Relaxed point defects in Mg3BN3 (P63/mmc)

Each is one defect in a periodic cell, named by the atoms that it adds and removes. Nearby atoms may have rearranged, and its site needn't be the most stable one. Unless it was free, the lattice is the bulk crystal's, which may come from another functional.

One interstitial P atom (B18Mg54N54P, charge +3), relaxed in r2SCAN:
127
Lattice="10.6048 0 0 5.3024 9.184 0 0 0 16.0057" pbc="T T T"
B 3.53 0.02 0.041
B 7.06 6.139 0.048
B 8.866 3.115 0.104
B 14.15 6.151 0.145
B 12.354 9.156 0.107
B 12.363 3.06 0.171
N 10.629 6.123 1.159
N 5.329 9.179 1.195
N 5.332 3.058 1.262
N 3.52 0.022 1.39
N 7.051 6.145 1.397
N 12.34 3.049 1.529
N 8.86 3.122 1.459
N 14.146 6.174 1.502
N 12.345 9.155 1.462
Mg 7.055 2.066 1.793
Mg 10.597 1.928 1.858
Mg 3.608 2.069 1.949
Mg 8.899 5.295 1.871
Mg 10.483 8.037 1.872
Mg 7.049 8.193 1.92
Mg 14.246 8.234 1.86
Mg 5.314 5.051 1.953
Mg 12.306 5.17 1.962
Mg 8.851 3.335 3.581
Mg 12.16 9.057 3.579
Mg 3.559 0.01 3.877
N 7.405 1.863 3.93
Mg 1.86 3.11 3.901
Mg 7.086 6.116 3.864
N 10.244 1.841 3.985
N 3.569 2.038 4.004
N 5.338 5.098 4.008
N 12.369 5.117 4.01
N 8.858 5.201 3.958
Mg 3.551 6.04 3.971
N 7.192 8.107 3.98
N 10.545 8.122 3.957
N 14.147 8.602 3.986
Mg 10.614 6.133 4.22
Mg 5.297 3.078 4.258
Mg 5.577 9.041 4.319
P 8.8 1.06 4.524
Mg 8.8 5.076 6.04
Mg 10.625 8.231 6.04
Mg 3.49 1.973 6.063
Mg 12.407 5.081 6.067
Mg 5.368 5.189 6.067
Mg 7.296 8.048 6.081
Mg 10.506 2.081 6.199
Mg 14.069 8.262 6.199
Mg 7.23 1.965 6.251
N 5.372 3.032 6.457
N 10.61 6.132 6.495
N 5.458 9.108 6.501
N 12.34 3.033 6.637
N 14.159 6.182 6.598
N 3.594 0 6.72
N 7.114 6.095 6.728
N 8.85 3.162 6.843
N 12.303 9.148 6.844
B 5.338 3.054 7.809
B 10.613 6.132 7.841
B 5.415 9.134 7.848
B 1.763 3.052 7.993
B 3.553 6.151 7.955
B 3.58 0.006 8.066
B 7.101 6.105 8.074
B 8.853 3.134 8.183
B 12.33 9.159 8.185
N 5.314 3.07 9.14
N 0.025 0 9.176
N 10.623 6.129 9.175
N 1.786 3.069 9.328
N 3.552 6.125 9.29
N 3.558 0.01 9.399
N 7.085 6.121 9.407
N 7.083 0.006 9.514
N 8.854 3.07 9.512
Mg 3.602 4.065 9.94
Mg 1.738 0.994 9.957
Mg 8.931 0.981 9.996
Mg 5.298 1.112 9.987
Mg 7.005 4.058 9.988
Mg 10.641 4.168 9.974
Mg 8.915 7.115 9.963
Mg 12.339 7.085 9.969
Mg 5.31 7.199 9.955
Mg 7.086 0.005 11.844
Mg 3.547 0.006 11.903
Mg 1.788 3.069 11.883
Mg 8.851 3.072 11.85
Mg 3.548 6.126 11.913
Mg 7.087 6.132 11.889
N 1.779 1.036 11.991
N 5.313 1.033 12.01
N 8.857 1.025 12.017
N 3.548 4.09 11.998
N 7.071 4.088 12.011
N 10.633 4.08 12.001
N 5.306 7.141 11.988
N 8.855 7.148 11.984
N 12.395 7.139 11.999
Mg 0.018 0.002 12.181
Mg 5.312 3.069 12.194
Mg 10.623 6.125 12.186
Mg 5.319 0.957 14.026
Mg 1.847 1.077 14.021
Mg 8.784 1.065 14.024
Mg 10.629 4.008 14.023
Mg 7.146 4.124 14.026
Mg 5.313 7.071 14.02
Mg 8.785 7.185 14.002
Mg 12.457 7.187 14.022
Mg 3.477 4.121 14.055
N 0.022 0.004 14.523
N 10.623 6.128 14.492
N 5.312 3.072 14.583
N 3.548 0.006 14.717
N 7.084 6.132 14.724
N 7.082 0.004 14.789
N 1.78 3.068 14.844
N 8.856 3.074 14.786
N 3.55 6.13 14.817
B 10.63 6.123 15.819
B 5.333 9.179 15.849
B 5.318 3.068 15.913

One interstitial P atom (B18Mg54N54P, atomic moments summing to 0.6 μB), loosely relaxed in r2SCAN:
127
Lattice="10.6048 0 0 5.3024 9.184 0 0 0 16.0057" pbc="T T T"
B 3.537 6.08 0.003
B 8.874 9.159 0.006
B 5.311 3.044 0.127
B 10.604 6.112 0.134
N 5.297 8.465 0.925
P 0.829 0.864 1.016
N 12.473 3.316 1.212
N 7.12 6.041 1.223
N 7.164 0.032 1.282
N 8.823 3.182 1.314
N 3.576 6.107 1.339
N 8.959 9.155 1.35
N 5.331 3.056 1.468
N 10.633 6.136 1.478
Mg 14.136 8.106 1.946
Mg 7.174 2.044 1.993
Mg 3.458 2.074 1.962
Mg 8.773 5.143 2.011
Mg 5.353 5.161 1.971
Mg 12.489 5.194 2.011
Mg 7.23 7.959 1.975
Mg 10.724 8.23 1.969
Mg 10.637 2.803 2.2
Mg 5.319 3.073 3.832
Mg 3.591 0.025 3.948
Mg 10.698 0.176 3.907
Mg 10.631 6.163 3.876
N 3.554 2.063 4.009
N 7.087 2.072 4.035
N 5.335 5.112 4.018
N 8.862 5.16 4.04
N 12.424 5.189 4.04
N 7.108 8.197 3.978
N 10.672 8.2 4.005
N 14.247 8.25 3.969
Mg 7.137 0.036 4.097
N 10.634 2.227 4.108
Mg 3.609 6.186 4.057
Mg 8.796 3.127 4.236
Mg 7.073 6.147 4.205
Mg 1.863 3.154 4.272
Mg 3.643 2.038 6.047
Mg 10.629 8.166 6.034
Mg 14.26 8.24 6.014
Mg 7.1 8.262 6.016
Mg 7.015 2.079 6.067
Mg 10.627 2.1 6.111
Mg 5.297 5.054 6.052
Mg 8.929 5.198 6.076
Mg 12.383 5.245 6.071
N 7.127 0.019 6.588
N 1.845 3.139 6.578
N 8.823 3.126 6.631
N 3.593 6.2 6.644
N 7.085 6.175 6.552
N 3.581 0.02 6.666
N 0.068 0.083 6.675
N 5.318 3.078 6.79
N 10.641 6.184 6.786
B 1.801 3.081 7.917
B 7.073 6.138 7.893
B 12.388 9.174 7.929
B 0.028 0.022 8.014
B 8.818 3.081 7.974
B 14.152 6.146 7.985
B 8.84 9.182 8.006
B 5.299 3.049 8.129
B 10.607 6.143 8.125
N 7.061 6.093 9.229
N 8.823 3.032 9.31
N 12.345 3.021 9.25
N 14.106 6.086 9.321
N 5.284 9.149 9.345
N 8.801 9.161 9.342
N 12.343 9.153 9.265
N 5.283 3.024 9.464
N 10.577 6.1 9.46
Mg 5.312 7.101 9.942
Mg 5.286 0.932 9.985
Mg 1.732 1.013 10.005
Mg 8.806 0.973 9.96
Mg 3.455 4.04 9.966
Mg 10.611 4 9.967
Mg 7.085 4.097 9.963
Mg 8.755 7.139 9.979
Mg 12.38 7.161 9.963
Mg 5.283 3.026 11.846
Mg 10.578 6.096 11.85
Mg 14.105 6.073 11.936
N 5.281 7.045 11.937
N 1.735 0.994 12.023
N 5.27 0.986 12.016
N 8.783 0.991 11.965
Mg 8.82 3.023 11.989
N 3.513 4.039 11.99
N 7.053 4.036 11.991
N 10.578 4.056 11.995
N 8.813 7.117 12.009
N 12.346 7.106 11.996
Mg 7.062 6.074 12.101
Mg 5.264 9.116 12.093
Mg 12.336 9.148 12.084
Mg 8.796 9.165 12.054
Mg 12.348 3.03 12.152
Mg 8.794 1.004 13.99
Mg 3.579 4.047 14.022
Mg 7.021 3.984 14.023
Mg 10.548 4.116 14.028
Mg 5.223 6.997 13.953
Mg 8.864 7.108 14.044
Mg 12.33 7.063 14.037
Mg 1.701 0.984 14.085
Mg 5.26 1.035 14.051
N 15.791 9.03 14.294
N 12.351 3.086 14.549
N 8.818 3.018 14.649
N 7.045 6.062 14.556
N 12.335 9.148 14.611
N 14.099 6.056 14.672
N 8.816 9.151 14.672
N 5.287 3.03 14.792
N 10.576 6.098 14.802
B 5.354 8.965 15.624
B 7.099 0 15.947
B 12.395 3.186 15.883
B 7.078 6.055 15.893
B 8.838 3.087 15.984

One interstitial P atom (B18Mg54N54P, charge +2, atomic moments summing to 0.6 μB), loosely relaxed in r2SCAN:
127
Lattice="10.6048 0 0 5.3024 9.184 0 0 0 16.0057" pbc="T T T"
B 3.571 0.016 0.163
B 8.839 3.075 0.16
B 14.107 6.11 0.158
N 12.363 3.091 1.198
N 15.745 9.105 1.15
N 5.331 3.109 1.296
N 10.587 6.093 1.273
N 7.065 6.206 1.329
N 12.332 9.179 1.319
N 3.589 0.003 1.507
N 8.869 3.057 1.507
N 14.09 6.091 1.502
Mg 10.669 1.941 1.738
Mg 6.95 8.247 1.808
Mg 3.531 2.177 1.943
Mg 8.824 5.194 1.946
Mg 10.676 8.062 1.941
Mg 7.01 2.002 1.953
Mg 12.265 5.032 1.958
Mg 5.347 5.122 1.951
Mg 14.057 8.183 1.977
P 1.459 0.952 3.525
Mg 3.769 0.106 3.754
Mg 8.857 3.068 3.754
Mg 14.084 6.058 3.793
N 10.658 1.8 4.02
N 7.149 2.039 4.01
N 3.752 2.132 4.033
N 8.818 5.105 3.995
N 12.321 5.093 4.024
N 5.317 5.205 4.007
N 10.591 8.112 4.017
N 6.923 8.476 4.015
Mg 6.981 0.02 4.072
Mg 5.47 3.179 4.104
Mg 10.582 6.105 4.112
Mg 7.076 6.163 4.097
N 13.907 8.036 4.054
Mg 2.024 3.194 4.314
Mg 15.51 8.957 4.455
Mg 8.813 5.044 6.042
Mg 3.707 1.999 6.087
Mg 7.165 2.065 6.059
Mg 10.571 2.057 6.137
Mg 5.229 5.2 6.055
Mg 12.362 5.17 6.089
Mg 13.851 7.975 6.135
Mg 10.506 8.173 6.066
Mg 7.115 8.291 6.138
N 1.812 3.028 6.5
N 7.07 6.228 6.514
N 15.775 9.13 6.537
N 5.402 3.141 6.606
N 10.562 6.121 6.606
N 6.959 0.021 6.65
N 3.523 0.042 6.784
N 8.885 3.063 6.763
N 14.079 6.063 6.838
B 1.799 3.05 7.852
B 7.069 6.184 7.866
B 15.81 9.148 7.887
B 6.997 0.024 7.995
B 5.356 3.117 7.951
B 10.576 6.128 7.952
B 3.528 0.029 8.133
B 8.858 3.074 8.112
B 14.103 6.09 8.182
N 10.577 0.003 9.212
N 12.369 3.066 9.182
N 7.063 6.141 9.199
N 7.048 0.015 9.326
N 5.299 3.082 9.284
N 10.596 6.136 9.285
N 8.833 3.079 9.444
N 3.523 0.016 9.463
N 14.125 6.126 9.51
Mg 8.826 0.969 9.981
Mg 1.678 1.067 9.966
Mg 5.337 1.085 9.998
Mg 3.519 4.003 9.989
Mg 7.009 4.144 9.974
Mg 10.672 4.121 9.971
Mg 8.823 7.085 9.98
Mg 5.353 7.183 9.977
Mg 12.294 7.183 10.002
Mg 3.519 0.014 11.827
Mg 8.83 3.078 11.82
Mg 14.125 6.127 11.82
N 1.748 1.025 11.986
N 5.281 1.035 12.022
N 8.813 1.039 12
N 3.525 4.085 12.011
N 7.067 4.102 12.012
N 10.595 4.089 11.995
N 5.293 7.141 11.999
N 8.822 7.157 12.013
N 12.36 7.152 12.024
Mg 7.049 0.01 12.075
Mg 5.3 3.078 12.113
Mg 7.063 6.139 12.118
Mg 10.594 6.133 12.115
Mg 10.581 0.006 12.16
Mg 12.364 3.067 12.16
Mg 1.824 0.983 14.018
Mg 8.787 1.107 14.024
Mg 10.528 4.064 14.025
Mg 3.538 4.163 14.038
Mg 5.225 7.087 14.028
Mg 12.42 7.132 14.05
Mg 8.83 7.225 14.049
Mg 5.243 1.003 14.052
Mg 7.117 4.071 14.05
N 10.582 0.004 14.489
N 12.362 3.065 14.528
N 7.057 0.017 14.644
N 5.301 3.081 14.619
N 7.06 6.14 14.649
N 10.593 6.13 14.6
N 3.525 0.017 14.833
N 8.827 3.078 14.832
N 14.127 6.129 14.828
B 15.8 9.135 15.818
B 12.372 3.088 15.863
B 10.592 6.109 15.935
B 7.047 0.007 15.98
B 5.318 3.097 15.956
B 7.062 6.169 15.985

One interstitial Al atom (AlB18Mg54N54, charge +3), loosely relaxed in r2SCAN:
127
Lattice="10.6048 0 0 5.3024 9.184 0 0 0 16.0057" pbc="T T T"
B 7.07 0.008 0.058
B 3.541 6.119 0.056
B 10.601 6.12 0.056
N 0.025 0.014 1.316
N 3.504 0.015 1.319
N 1.765 3.024 1.319
N 5.31 3.065 1.323
N 8.827 3.066 1.324
N 7.069 6.11 1.326
N 7.068 0.012 1.408
N 3.544 6.114 1.406
N 10.594 6.115 1.406
Mg 3.585 2.069 1.824
Mg 10.553 2.068 1.825
Mg 7.068 8.105 1.824
Mg 7.069 2.074 1.93
Mg 5.329 5.084 1.93
Mg 8.811 5.085 1.929
Mg 12.372 5.077 1.931
Mg 10.584 8.175 1.931
Mg 14.159 8.174 1.932
Al 1.769 1.02 3.642
Mg 7.071 0.008 3.842
Mg 3.544 6.12 3.842
Mg 10.597 6.119 3.842
N 3.323 1.92 3.964
N 10.818 1.92 3.965
N 7.068 2.034 3.98
N 5.295 5.103 3.98
N 8.847 5.106 3.98
N 12.373 5.234 4.005
N 10.715 8.101 4.005
N 14.035 8.104 4.007
N 7.071 8.406 3.963
Mg 5.319 3.07 4.056
Mg 8.812 3.074 4.056
Mg 7.069 6.09 4.055
Mg 12.369 3.359 4.281
Mg 9.089 9.034 4.28
Mg 15.659 9.039 4.276
Mg 7.068 1.977 6.026
Mg 5.247 5.133 6.026
Mg 8.893 5.135 6.026
Mg 3.524 2.034 6.106
Mg 10.613 2.035 6.105
Mg 12.372 5.283 6.079
Mg 10.761 8.073 6.079
Mg 13.984 8.074 6.08
Mg 7.069 8.173 6.104
N 5.275 3.045 6.521
N 8.859 3.047 6.519
N 12.37 3.116 6.514
N 7.068 6.149 6.521
N 8.884 9.153 6.513
N 15.858 9.155 6.512
N 3.538 6.119 6.748
N 10.6 6.12 6.749
N 7.069 0.004 6.75
B 5.291 3.055 7.876
B 8.848 3.056 7.875
B 12.372 3.106 7.872
B 7.07 6.135 7.876
B 8.876 9.161 7.872
B 15.87 9.162 7.87
B 7.071 0.01 8.094
B 3.544 6.119 8.093
B 10.598 6.119 8.093
N 0.001 0.001 9.198
N 3.539 0.001 9.2
N 1.77 3.065 9.2
N 5.305 3.063 9.208
N 8.84 3.063 9.207
N 7.073 6.125 9.208
N 7.073 0.011 9.425
N 3.545 6.12 9.424
N 10.601 6.12 9.424
Mg 1.768 1.021 9.923
Mg 7.071 4.082 9.928
Mg 5.273 1.047 9.951
Mg 8.87 1.048 9.951
Mg 3.544 4.044 9.951
Mg 10.599 4.043 9.952
Mg 12.375 7.144 9.99
Mg 5.341 7.158 9.951
Mg 8.802 7.158 9.951
Mg 7.072 0.004 11.906
Mg 3.54 6.123 11.906
Mg 10.605 6.124 11.907
Mg 0.002 0.002 12.042
Mg 3.537 0 12.043
N 1.768 1.02 11.961
N 5.295 1.025 11.983
N 8.844 1.025 11.984
Mg 1.769 3.063 12.04
Mg 5.303 3.062 12.039
Mg 8.839 3.062 12.04
N 3.535 4.074 11.984
N 7.069 4.08 11.972
N 10.604 4.074 11.984
Mg 7.071 6.122 12.04
N 5.311 7.147 11.984
N 8.829 7.146 11.984
N 12.373 7.143 12.011
Mg 1.769 1.021 14.01
Mg 5.336 1.003 14.021
Mg 8.807 1.005 14.021
Mg 3.537 4.119 14.021
Mg 7.071 4.083 14.017
Mg 10.606 4.119 14.022
Mg 5.274 7.124 14.022
Mg 8.87 7.124 14.021
Mg 12.374 7.145 14.034
N 0 0.001 14.637
N 3.54 0 14.639
N 1.77 3.066 14.639
N 5.308 3.065 14.645
N 8.836 3.066 14.646
N 7.073 6.12 14.648
N 7.073 0.002 14.73
N 3.537 6.125 14.728
N 10.609 6.125 14.728
B 0.012 0.007 15.969
B 3.522 0.007 15.971
B 1.768 3.045 15.971
B 5.312 3.067 15.978
B 8.828 3.068 15.979
B 7.071 6.111 15.981

One interstitial Al atom (AlB18Mg54N54, charge +1), loosely relaxed in r2SCAN:
127
Lattice="10.6048 0 0 5.3024 9.184 0 0 0 16.0057" pbc="T T T"
B 7.071 0.002 0.036
B 3.537 6.123 0.043
B 10.604 6.121 0.044
B 5.278 3.047 0.071
B 8.863 3.048 0.068
B 7.071 6.152 0.057
N 12.374 3.231 1.118
N 8.985 9.1 1.121
N 15.763 9.1 1.123
N 7.07 0.002 1.381
N 5.251 3.031 1.42
N 8.889 3.031 1.417
N 3.537 6.121 1.389
N 10.602 6.121 1.39
N 7.07 6.182 1.406
Mg 3.385 1.954 1.759
Mg 10.756 1.956 1.758
Mg 7.071 8.334 1.759
Mg 7.071 2.03 1.926
Mg 5.299 5.109 1.926
Mg 8.841 5.108 1.926
Mg 12.374 5.109 1.933
Mg 10.614 8.162 1.934
Mg 14.132 8.162 1.934
Al 1.77 1.021 3.529
Mg 7.07 0.012 3.904
Mg 5.264 3.039 3.853
Mg 8.875 3.039 3.857
Mg 3.545 6.117 3.892
Mg 10.596 6.117 3.89
Mg 7.07 6.165 3.871
N 3.368 1.944 4.033
N 10.776 1.942 4.036
N 7.071 2.044 3.972
N 5.305 5.102 3.972
N 8.839 5.103 3.971
N 12.373 5.204 4.015
N 10.693 8.114 4.016
N 14.056 8.115 4.015
N 7.07 8.362 4.038
Mg 12.371 3.31 4.321
Mg 9.052 9.059 4.319
Mg 15.693 9.06 4.319
Mg 7.069 2.059 6.011
Mg 5.312 5.093 6.012
Mg 8.829 5.095 6.011
Mg 3.573 2.062 6.114
Mg 10.568 2.062 6.115
Mg 12.372 5.265 6.082
Mg 7.07 8.125 6.116
Mg 10.744 8.081 6.083
Mg 14.003 8.082 6.082
N 12.371 3.127 6.543
N 8.894 9.15 6.545
N 15.85 9.151 6.546
N 7.07 0.022 6.711
N 5.306 3.063 6.667
N 8.833 3.063 6.665
N 3.553 6.111 6.719
N 7.07 6.118 6.655
N 10.586 6.11 6.72
B 12.373 3.109 7.894
B 8.879 9.16 7.896
B 15.867 9.161 7.897
B 5.313 3.067 8.013
B 8.828 3.066 8.01
B 7.07 6.113 8.001
B 7.071 0.019 8.053
B 3.551 6.114 8.061
B 10.59 6.113 8.062
N 1.769 3.065 9.222
N 5.302 9.183 9.226
N 8.84 9.183 9.225
N 5.301 3.06 9.349
N 8.84 3.061 9.347
N 7.072 6.127 9.337
N 7.072 0.003 9.387
N 3.537 6.123 9.395
N 10.605 6.122 9.395
Mg 1.768 1.022 9.946
Mg 5.269 1.007 9.965
Mg 8.872 1.009 9.965
Mg 3.508 4.056 9.965
Mg 7.07 4.085 9.964
Mg 10.632 4.054 9.965
Mg 12.373 7.147 9.979
Mg 5.315 7.177 9.965
Mg 8.826 7.178 9.965
Mg 7.068 -0.001 11.942
Mg 5.306 3.065 11.941
Mg 8.837 3.062 11.945
Mg 3.537 6.121 11.931
Mg 10.605 6.125 11.929
N 1.769 1.018 11.952
N 5.308 1.03 11.986
N 8.828 1.026 11.986
N 3.542 4.081 11.986
N 7.071 4.079 12.011
N 10.593 4.085 11.986
Mg 7.068 6.119 11.959
N 5.304 7.135 11.986
N 8.83 7.13 11.986
N 12.373 7.141 12.007
Mg 10.602 0.001 12.124
Mg 12.371 3.065 12.129
Mg 8.843 9.181 12.125
Mg 1.767 1.02 13.989
Mg 5.349 1.046 14.017
Mg 8.792 1.046 14.017
Mg 3.582 4.113 14.017
Mg 10.559 4.112 14.017
Mg 5.297 7.09 14.017
Mg 8.845 7.09 14.016
Mg 12.372 7.141 14.043
Mg 7.069 4.078 14.056
N 12.373 3.072 14.459
N 8.846 9.18 14.462
N 15.901 9.18 14.464
N 7.071 0.006 14.704
N 5.309 3.065 14.74
N 8.833 3.065 14.737
N 3.54 6.121 14.711
N 7.072 6.118 14.726
N 10.601 6.12 14.712
B 12.374 3.193 15.793
B 8.952 9.12 15.795
B 15.794 9.118 15.797

One interstitial Al atom (AlB18Mg54N54, charge +2, atomic moments summing to 0.4 μB), relaxed in r2SCAN:
127
Lattice="10.6048 0 0 5.3024 9.184 0 0 0 16.0057" pbc="T T T"
B 7.07 0.005 0.044
B 5.289 3.053 0.048
B 8.852 3.053 0.042
B 3.539 6.121 0.043
B 7.071 6.139 0.043
B 10.601 6.121 0.046
N 12.371 3.143 1.187
N 8.907 9.141 1.187
N 15.838 9.143 1.191
N 7.069 0.006 1.391
N 5.267 3.041 1.399
N 8.87 3.04 1.393
N 3.54 6.118 1.39
N 10.597 6.118 1.393
N 7.069 6.16 1.395
Mg 3.464 2 1.792
Mg 10.674 2.002 1.794
Mg 7.071 8.242 1.794
Mg 7.071 2.044 1.929
Mg 5.305 5.101 1.929
Mg 8.833 5.099 1.929
Mg 12.372 5.095 1.933
Mg 10.598 8.167 1.932
Mg 14.146 8.167 1.932
Al 1.767 1.021 3.568
Mg 7.07 0.006 3.877
Mg 5.287 3.052 3.908
Mg 8.847 3.055 3.918
Mg 3.541 6.12 3.877
Mg 7.069 6.133 3.918
Mg 10.599 6.119 3.873
N 3.348 1.933 4
N 10.792 1.934 4.002
N 7.069 2.037 3.977
N 5.298 5.103 3.977
N 8.844 5.107 3.978
N 12.373 5.212 4.012
N 10.699 8.109 4.011
N 14.05 8.112 4.011
N 7.071 8.38 4.002
Mg 12.37 3.329 4.315
Mg 9.068 9.048 4.315
Mg 15.678 9.051 4.313
Mg 7.067 2.032 6.019
Mg 5.294 5.104 6.019
Mg 8.846 5.107 6.019
Mg 3.559 2.054 6.107
Mg 10.581 2.053 6.108
Mg 12.371 5.275 6.082
Mg 7.069 8.135 6.108
Mg 10.754 8.076 6.082
Mg 13.991 8.078 6.082
N 12.371 3.121 6.524
N 8.888 9.152 6.524
N 15.854 9.152 6.525
N 5.293 3.055 6.626
N 8.844 3.055 6.619
N 7.069 6.131 6.62
N 7.069 0.017 6.724
N 3.549 6.112 6.724
N 10.589 6.113 6.726
B 12.373 3.108 7.878
B 8.877 9.161 7.878
B 15.868 9.161 7.879
B 5.303 3.061 7.976
B 8.838 3.061 7.969
B 7.07 6.123 7.97
B 7.071 0.017 8.068
B 3.55 6.115 8.067
B 10.591 6.115 8.07
N 0.001 0.001 9.207
N 3.539 0 9.205
N 1.77 3.066 9.205
N 5.303 3.062 9.311
N 8.842 3.061 9.303
N 7.072 6.127 9.304
N 7.073 0.006 9.4
N 3.541 6.122 9.4
N 10.604 6.122 9.402
Mg 1.77 1.022 9.936
Mg 5.269 1.018 9.959
Mg 8.873 1.021 9.96
Mg 3.517 4.054 9.96
Mg 7.073 4.083 9.952
Mg 10.624 4.052 9.96
Mg 12.375 7.144 9.981
Mg 5.32 7.174 9.96
Mg 8.821 7.175 9.96
Mg 7.072 0.001 11.923
Mg 3.537 6.124 11.923
Mg 10.606 6.124 11.92
N 1.768 1.02 11.951
N 5.305 1.026 11.984
N 8.835 1.027 11.985
Mg 5.306 3.064 11.964
Mg 8.836 3.064 11.972
N 3.541 4.08 11.985
N 7.069 4.081 12
N 10.598 4.08 11.986
Mg 7.071 6.12 11.972
N 5.308 7.138 11.985
N 8.832 7.137 11.985
N 12.372 7.142 12.007
Mg 10.603 -0.001 12.102
Mg 12.374 3.067 12.105
Mg 8.843 9.183 12.106
Mg 1.768 1.021 13.99
Mg 5.348 1.036 14.017
Mg 8.795 1.033 14.018
Mg 3.571 4.114 14.017
Mg 7.07 4.082 14.045
Mg 10.573 4.116 14.018
Mg 5.293 7.1 14.018
Mg 8.85 7.098 14.017
Mg 12.373 7.144 14.038
N 12.374 3.07 14.518
N 8.845 9.182 14.518
N 15.904 9.182 14.522
N 7.072 0.006 14.714
N 5.309 3.065 14.719
N 8.836 3.065 14.713
N 3.541 6.122 14.713
N 7.072 6.12 14.714
N 10.603 6.122 14.716
B 12.373 3.124 15.852
B 8.892 9.153 15.853
B 15.855 9.154 15.857

One interstitial Co atom (B18CoMg54N54, charge +1, atomic moments summing to 1.9 μB), relaxed in r2SCAN:
127
Lattice="10.6048 0 0 5.3024 9.184 0 0 0 16.0057" pbc="T T T"
B 12.374 3.12 0.128
B 7.072 6.128 0.145
B 12.374 9.177 0.129
N 8.863 9.159 1.192
N 15.88 9.158 1.192
N 5.285 3.046 1.293
N 8.854 3.046 1.291
N 3.551 6.146 1.252
N 10.586 6.145 1.26
N 12.371 3.161 1.469
N 7.069 6.139 1.488
N 12.371 9.177 1.47
Mg 3.557 1.957 1.9
Mg 10.583 1.957 1.899
Mg 7.071 2.102 1.945
Mg 5.237 5.069 1.944
Mg 8.9 5.066 1.944
Mg 12.374 5.291 1.92
Mg 10.541 8.134 1.945
Mg 14.203 8.132 1.944
Mg 7.07 8.278 1.911
Mg 12.372 3.306 3.698
Mg 7.071 0.002 3.77
Co 1.769 1.001 3.828
Mg 7.072 6.123 3.782
N 3.469 1.998 3.978
N 7.068 2.029 3.985
N 10.676 2 3.976
N 5.305 5.095 3.984
N 8.839 5.092 3.987
N 12.37 5.207 3.997
N 10.687 8.114 4.006
N 14.061 8.113 4.006
N 7.071 8.224 4.009
Mg 5.293 3.047 4.087
Mg 8.843 3.043 4.092
Mg 3.551 6.109 4.105
Mg 10.585 6.113 4.096
Mg 9.033 9.063 4.289
Mg 15.711 9.065 4.288
Mg 7.069 1.954 6.022
Mg 3.435 2.071 6.047
Mg 10.704 2.069 6.046
Mg 12.372 5.046 6.048
Mg 5.356 5.113 6.026
Mg 8.783 5.115 6.028
Mg 7.07 8.099 6.077
Mg 10.754 8.12 6.074
Mg 13.993 8.124 6.074
N 5.282 3.032 6.543
N 8.856 3.032 6.54
N 8.892 9.142 6.526
N 15.852 9.143 6.527
N 3.53 6.088 6.598
N 10.607 6.086 6.604
N 12.371 3.07 6.792
N 7.068 6.111 6.759
N 12.371 9.176 6.814
B 5.293 3.04 7.888
B 8.85 3.041 7.886
B 3.537 6.097 7.941
B 10.606 6.095 7.947
B 8.876 9.159 7.872
B 15.873 9.158 7.873
B 1.769 3.065 8.134
B 7.071 6.109 8.104
B 12.374 9.178 8.155
N 5.307 3.052 9.226
N 8.842 3.053 9.223
N 5.306 9.176 9.207
N 8.842 9.178 9.206
N 3.539 6.115 9.276
N 10.611 6.113 9.283
N 7.075 6.109 9.439
N 1.773 3.052 9.468
N 12.378 9.174 9.487
Mg 1.77 0.931 9.953
Mg 5.237 1.049 9.96
Mg 8.91 1.051 9.96
Mg 7.074 3.994 9.953
Mg 3.605 4.103 9.964
Mg 10.541 4.099 9.965
Mg 12.378 7.06 9.977
Mg 5.25 7.176 9.956
Mg 8.896 7.177 9.955
Mg 1.77 3.057 11.792
Mg 7.073 6.113 11.788
Mg 12.375 9.182 11.794
N 1.77 1.015 11.978
N 5.301 1.015 11.99
N 8.842 1.014 11.989
N 3.542 4.067 11.996
N 7.072 4.073 11.994
N 10.601 4.069 11.997
N 5.306 7.13 11.984
N 8.837 7.129 11.982
N 12.375 7.139 12
Mg 5.309 3.052 12.102
Mg 8.839 3.052 12.106
Mg 3.538 6.113 12.099
Mg 10.61 6.114 12.092
Mg 5.308 9.175 12.137
Mg 8.839 9.173 12.139
Mg 5.373 0.987 14.022
Mg 8.773 0.986 14.022
Mg 1.771 1.095 14.008
Mg 3.486 4.042 14.029
Mg 10.662 4.044 14.029
Mg 7.073 4.139 14.035
Mg 5.371 7.09 14.015
Mg 8.779 7.09 14.014
Mg 12.373 7.201 14.025
N 5.31 9.178 14.522
N 8.838 9.178 14.522
N 5.309 3.055 14.616
N 8.84 3.055 14.613
N 3.543 6.118 14.579
N 10.605 6.117 14.586
N 1.773 3.057 14.798
N 7.075 6.113 14.813
N 12.377 9.175 14.797
B 3.55 6.133 15.916
B 10.592 6.131 15.923
B 8.856 9.164 15.858
B 15.892 9.164 15.859
B 5.297 3.05 15.955
B 8.847 3.051 15.952
